Relaxed structures: NaNbO3/BaSn0.75Ti0.25O3 on KNbO3(001)

Each layer is strained to the substrate's lattice, and an alloy is one ordered cell. In a superlattice, the layers' middles were held while the interfaces relaxed.

A superlattice of the two layers (Ba11Na13Nb13O72Sn8Ti3), relaxed in r2SCAN:
120
Lattice="5.652 0 0 0 5.652 0 0.0006 -0.0038 48.0407" pbc="T T T"
Sn 5.643 5.65 0.01
O 4.204 1.425 0.208
O 4.226 4.192 0.201
Ba 0.003 2.82 2.129
O 2.76 2.822 2.131
O 0.082 5.645 2.106
Ba 2.832 5.648 2.13
O 1.461 1.436 4.203
O 4.216 1.452 4.153
Ti 2.817 2.822 4.18
O 1.444 4.191 4.204
O 4.2 4.207 4.153
Sn 0.005 5.647 4.175
O 2.84 2.823 6.205
Ba 5.651 2.823 6.229
Ba 2.828 5.649 6.229
O 5.642 5.649 6.25
O 4.149 1.322 8.347
O 1.324 1.502 8.345
Sn 2.826 2.825 8.346
O 4.329 4.147 8.347
O 1.503 4.327 8.345
Sn 0 5.651 8.346
O 0.001 5.65 10.443
Ba 0 2.824 10.465
O 2.825 2.824 10.49
Ba 2.826 5.65 10.465
O 1.462 1.431 12.519
O 4.219 1.46 12.518
Ti 2.826 2.824 12.519
O 1.433 4.188 12.519
O 4.191 4.217 12.518
Sn 0 5.65 12.519
O 2.827 2.824 14.547
Ba 0 2.824 14.572
Ba 2.826 5.65 14.572
O 5.651 5.65 14.594
O 4.148 1.323 16.705
O 1.323 1.501 16.68
Sn 2.823 2.823 16.679
O 4.326 4.145 16.697
O 1.503 4.324 16.68
Sn 0.001 5.649 16.697
Ba 0 2.824 18.803
O 2.795 2.827 18.833
O 0.021 5.643 18.79
Ba 2.824 5.645 18.833
O 4.221 1.474 20.796
Ti 2.838 2.809 20.805
O 4.184 4.209 20.827
O 1.464 1.432 20.89
O 1.434 4.188 20.907
Sn 5.648 5.647 20.877
Na 2.88 5.499 22.68
Ba 0.011 2.805 22.806
O 5.466 0.037 22.937
O 2.92 2.819 22.93
O 1.569 4.424 24.675
O 1.286 1.579 24.815
Nb 2.844 2.692 24.86
Nb 0.073 5.529 24.9
O 4.408 4.136 25.043
O 4.139 1.346 25.062
O 0.282 0.035 26.831
O 2.508 2.991 26.819
Na 2.989 5.439 26.795
Na 0.118 2.671 26.856
O 4.055 1.246 28.473
O 4.441 4.044 28.522
Nb 3.045 2.795 28.694
Nb 0.21 0.017 28.801
O 1.235 1.593 28.966
O 1.593 4.446 29.027
Na 2.882 0.032 30.731
O 3.183 2.792 30.674
Na 0.106 2.894 30.693
O 5.254 5.633 30.672
O 1.414 1.409 32.331
O 1.414 4.235 32.331
Nb 2.827 2.822 32.601
Nb 0.001 5.648 32.601
O 4.24 1.409 32.871
O 4.24 4.235 32.871
O 2.434 2.822 34.531
Na 5.609 2.822 34.531
O 0.393 5.648 34.531
Na 2.87 5.648 34.531
O 4.24 1.409 36.191
O 4.24 4.235 36.191
Nb 2.827 2.822 36.461
Nb 0.001 5.648 36.461
O 1.414 1.409 36.73
O 1.414 4.235 36.73
Na 0.044 2.822 38.391
O 3.219 2.822 38.391
Na 2.783 5.648 38.391
O 5.26 5.648 38.391
O 1.289 1.519 40.038
O 1.504 4.36 40.043
Nb 0.174 0.007 40.29
Nb 3.003 2.803 40.345
O 4.101 1.305 40.599
O 4.338 4.116 40.594
O 0.373 0.077 42.244
Na 5.624 2.699 42.241
O 2.417 2.89 42.233
Na 2.813 5.55 42.242
O 4.055 1.242 43.92
O 4.403 4.074 43.906
Nb 5.442 5.632 44.144
Nb 2.61 2.864 44.176
O 1.226 1.627 44.411
O 1.6 4.427 44.402
Na 2.722 0.126 46.089
O 3.123 2.78 46.116
Na 5.535 2.887 46.069
O 5.358 5.609 46.059
O 1.439 1.436 47.997
Nb 2.847 2.823 48.031
O 1.455 4.212 47.999
